Relaxed point defects in MgInGaS4 (P4122)

Each is one defect in a periodic cell, named by the atoms that it adds and removes. Nearby atoms may have rearranged, and its site needn't be the most stable one. Unless it was free, the lattice is the bulk crystal's, which may come from another functional.

Sb in place of one S atom (Ga8In8Mg8S31Sb, charge -1), relaxed in r2SCAN+rVV10:
56
Lattice="-7.3861 -7.3861 0 7.3861 -7.3861 0 0 -7.3861 10.4385" pbc="T T T"
Mg 0.011 -12.985 0.011
S -1.756 -7.459 0.007
S 5.578 -7.376 0.047
S 1.824 -3.791 0.001
Ga -5.541 -9.244 1.28
Ga 1.867 -9.234 1.267
In -1.742 -3.637 2.541
Mg -1.813 -14.774 2.609
S -3.606 -12.959 2.59
S -0.094 -12.972 2.563
In -1.812 -11.106 2.615
S -3.609 -9.251 2.601
S 3.74 -9.117 2.614
Mg -1.576 -7.514 2.555
S 0.068 -5.586 2.553
S 0 -16.579 2.672
S 0.061 -9.302 2.696
Sb -3.556 -5.651 2.66
Ga 1.883 -5.546 3.897
Ga 1.696 -12.881 3.997
Mg -0.015 -16.568 5.234
S -1.83 -14.771 5.172
S -5.555 -11.002 5.207
S -1.835 -10.992 5.225
In 3.683 -9.184 5.218
In -3.711 -9.094 5.199
S -1.776 -7.403 5.207
S 1.738 -14.785 5.323
S 1.759 -10.97 5.306
S 5.587 -10.972 5.28
Mg 0.002 -9.163 5.252
S 1.822 -7.381 5.278
Ga -1.853 -12.916 6.524
Ga 5.544 -12.902 6.535
In 1.766 -18.449 7.802
S 0.014 -16.588 7.755
S 3.614 -16.568 7.802
Mg 1.771 -14.774 7.836
S -3.782 -12.954 7.829
S 3.603 -12.952 7.815
S 0.012 -9.175 7.758
S 3.618 -9.205 7.83
Mg 1.785 -7.389 7.814
S -7.37 -12.955 7.887
S 0.003 -12.953 7.877
In 1.757 -11.051 7.871
Ga -1.819 -16.661 9.104
Ga -1.831 -9.206 9.095
S -5.631 -14.823 10.343
S -1.767 -11.09 10.349
S -1.821 -18.561 10.431
S 1.769 -18.494 10.38
S 1.809 -14.758 10.368
In -3.674 -13.012 10.391
Mg -0.017 -12.988 10.43
In 3.705 -13.025 10.417

Sb in place of one S atom (Ga8In8Mg8S31Sb, charge +1), loosely relaxed in r2SCAN+rVV10:
56
Lattice="-7.3861 -7.3861 0 7.3861 -7.3861 0 0 -7.3861 10.4385" pbc="T T T"
S -1.753 -11.215 0.023
S -1.557 -7.583 0.006
Mg 0.09 -5.565 0.007
S 1.89 -3.779 0.003
Mg 0.064 -13.013 0.098
S 5.612 -7.437 0.074
S 2.059 -11.25 0.509
Ga -5.536 -9.247 1.278
Ga 1.888 -9.133 1.428
Sb 3.396 -12.526 2.266
Mg -1.596 -7.449 2.536
S -0.03 -5.538 2.53
In -1.696 -3.548 2.48
S -3.652 -12.885 2.595
S -0.189 -12.927 2.622
In -1.875 -11.008 2.61
S -3.61 -9.048 2.597
S 0.025 -16.516 2.664
Mg -1.836 -14.707 2.663
S 0.024 -9.242 2.732
S 3.777 -9.02 2.706
Ga 1.836 -5.566 3.875
Ga 1.561 -12.911 4.08
S -5.57 -10.987 5.115
S -1.882 -7.285 5.089
Mg -0.031 -16.576 5.245
S -1.814 -14.775 5.215
S -1.861 -10.953 5.224
S 5.559 -10.982 5.208
In -3.705 -9.09 5.241
Mg -0.054 -9.127 5.241
S 1.741 -14.794 5.334
S 1.739 -10.976 5.319
In 3.683 -9.166 5.267
S 1.774 -7.382 5.267
Ga -1.806 -12.893 6.49
Ga 5.525 -12.862 6.534
In -5.596 -11.184 7.619
S -0.049 -9.192 7.745
S 0.084 -16.69 7.801
S -3.783 -13.007 7.76
S 3.611 -12.969 7.832
Mg 1.704 -7.425 7.785
S 0.013 -20.338 7.937
S 3.561 -16.655 7.857
Mg 1.78 -14.803 7.858
S 0.009 -12.981 7.886
In 1.729 -11.067 7.872
S 3.623 -9.218 7.851
Ga -1.806 -16.787 9.063
Ga -1.856 -9.263 9.124
In -3.418 -13.446 10.162
S -5.602 -14.832 10.307
S -1.765 -11.2 10.328
S 1.85 -14.775 10.395
In 3.77 -13.073 10.411

Sb in place of one S atom (Ga8In8Mg8S31Sb, charge +3), loosely relaxed in r2SCAN+rVV10:
56
Lattice="-7.3861 -7.3861 0 7.3861 -7.3861 0 0 -7.3861 10.4385" pbc="T T T"
S 1.934 -11.259 0.032
In 3.718 -5.638 0.021
S 1.838 -3.732 0.046
Mg 0.027 -13.007 0.073
S -1.801 -11.167 0.053
S 5.588 -7.411 0.124
Ga 1.975 -9.319 1.279
Ga -5.385 -9.17 1.27
In -1.298 -3.478 2.159
Mg -1.389 -7.553 2.351
S 0.081 -5.554 2.505
S 0.001 -12.971 2.64
S -3.588 -12.95 2.625
In -1.74 -11.093 2.632
S 3.875 -9.486 2.643
S -3.502 -9.02 2.616
S 0.17 -16.439 2.686
Mg -1.799 -14.77 2.655
S 0.158 -9.322 2.683
Sb 4.148 -12.805 3.562
Ga 1.905 -5.521 3.911
Ga 1.574 -12.901 4.272
S -2.073 -7.157 5.052
Mg -0.067 -16.559 5.233
S -1.872 -14.827 5.163
S 5.315 -11.212 5.162
S -5.695 -11.018 5.212
S -1.878 -10.946 5.2
In -3.842 -9.234 5.177
Mg -0.064 -9.162 5.213
In 3.57 -9.094 5.234
S 1.703 -7.367 5.24
S 1.689 -14.849 5.405
S 1.674 -10.915 5.389
Ga -1.833 -12.916 6.49
Ga 5.497 -12.906 6.773
S -3.822 -12.948 7.658
S -0.084 -9.098 7.742
S -0.088 -16.658 7.756
S 3.579 -16.574 7.788
S 0.015 -12.963 7.839
S 3.577 -9.202 7.832
Mg 1.754 -7.383 7.817
In 1.739 -18.435 7.858
Mg 1.731 -14.829 7.891
S 3.533 -12.951 7.905
In 1.687 -10.998 7.929
S 0.006 -20.344 7.958
Ga -1.9 -16.698 9.124
Ga -1.902 -9.144 9.081
In -3.571 -13.039 10.12
S -1.756 -11.196 10.226
S -1.757 -14.754 10.4
S 1.86 -14.84 10.415
S -5.486 -14.703 10.399
Mg 0.1 -13.044 10.368

Sb in place of one S atom (Ga8In8Mg8S31Sb, atomic moments summing to 0.5 μB), loosely relaxed in r2SCAN+rVV10:
56
Lattice="-7.3861 -7.3861 0 7.3861 -7.3861 0 0 -7.3861 10.4385" pbc="T T T"
Mg 0.002 -12.99 0.012
S -1.821 -11.178 0.01
S 1.834 -3.779 0.002
S 5.577 -7.395 0.068
Ga 1.892 -9.256 1.265
Ga -5.522 -9.23 1.273
Mg -1.507 -7.502 2.493
S 0.099 -5.585 2.537
Mg -1.821 -14.779 2.619
S -0.107 -12.968 2.574
S -3.61 -12.944 2.6
In -1.815 -11.08 2.613
S 3.774 -9.203 2.615
S -3.592 -9.127 2.594
In -1.601 -3.656 2.596
S 0.043 -16.544 2.686
Sb 3.729 -12.916 2.67
S 0.081 -9.31 2.685
Ga 1.902 -5.538 3.927
Ga 1.602 -12.905 4.083
S -1.841 -7.331 5.102
S -1.833 -14.769 5.172
S -5.562 -10.995 5.213
S -1.844 -10.976 5.212
In 3.681 -9.176 5.218
In -3.711 -9.113 5.214
Mg -0.037 -9.137 5.242
Mg -0.021 -16.558 5.262
S 1.738 -10.96 5.309
S 5.591 -10.961 5.273
S 1.806 -7.393 5.267
S 1.738 -14.8 5.356
Ga -1.853 -12.91 6.515
Ga 5.536 -12.892 6.539
In 1.77 -18.457 7.82
S 0.012 -16.602 7.785
S 3.613 -16.575 7.817
S -3.788 -12.959 7.799
S 3.599 -12.948 7.819
S -0.033 -9.171 7.758
S 3.608 -9.203 7.828
Mg 1.76 -7.392 7.8
S 0.004 -20.343 7.885
Mg 1.768 -14.78 7.862
S 0.002 -12.949 7.868
In 1.742 -11.042 7.869
Ga -1.839 -16.685 9.104
Ga -1.849 -9.236 9.133
S -5.634 -14.815 10.324
In -3.656 -13.103 10.342
S 1.808 -18.543 10.411
S -1.737 -14.836 10.432
S 1.817 -14.768 10.383
Mg 0.006 -12.974 10.406
In 3.712 -13.033 10.414
S -1.781 -11.142 10.406

Sb in place of one S atom (Ga8In8Mg8S31Sb, charge +2, atomic moments summing to 0.6 μB), relaxed in r2SCAN+rVV10:
56
Lattice="-7.3861 -7.3861 0 7.3861 -7.3861 0 0 -7.3861 10.4385" pbc="T T T"
S -1.875 -11.181 0.028
In 3.701 -5.675 0.048
S 5.572 -7.42 0.068
S 1.588 -3.968 0.461
Ga 1.805 -9.224 1.276
Ga -5.597 -9.19 1.405
Sb 0.434 -5.297 2.32
S 0.047 -12.948 2.54
In 5.387 -10.954 2.499
Mg -2.007 -7.486 2.484
Mg -1.716 -14.763 2.632
In -1.664 -11.048 2.619
S -3.665 -9.273 2.638
S 3.703 -9.101 2.597
S -3.609 -5.569 2.559
S -0.05 -16.603 2.74
S -3.398 -12.95 2.657
S -0.033 -9.064 2.651
Ga 1.865 -12.943 3.891
Ga 2.269 -5.5 4.154
S 1.832 -10.95 5.069
S -1.753 -7.281 5.069
S -1.801 -14.775 5.188
S 5.588 -11.004 5.16
S -1.79 -10.944 5.213
In -3.636 -9.086 5.245
Mg 0.003 -9.101 5.23
Mg 0.009 -16.551 5.269
S 1.846 -14.769 5.254
S -5.484 -10.948 5.305
In 3.743 -9.144 5.26
S 1.878 -7.391 5.329
Ga -1.939 -12.884 6.458
Ga 5.53 -12.879 6.523
In 1.758 -11.158 7.563
S 0.029 -12.984 7.654
In 1.757 -18.456 7.848
S -0.014 -16.586 7.797
S 3.619 -16.557 7.836
Mg 1.809 -14.798 7.809
S -3.8 -12.963 7.828
S 0.044 -9.258 7.797
S 3.58 -12.941 7.867
S 3.545 -9.298 7.869
Mg 1.77 -7.412 7.852
S -0.007 -5.579 7.875
Ga -1.888 -16.712 9.103
Ga -1.852 -9.225 9.103
Mg -0.315 -13.099 9.983
Mg -0.054 -20.393 10.413
S 1.755 -18.532 10.435
S -5.64 -14.819 10.391
S -1.935 -14.832 10.433
S 1.716 -14.697 10.408
In -3.806 -13.017 10.427
S -1.897 -11.168 10.365
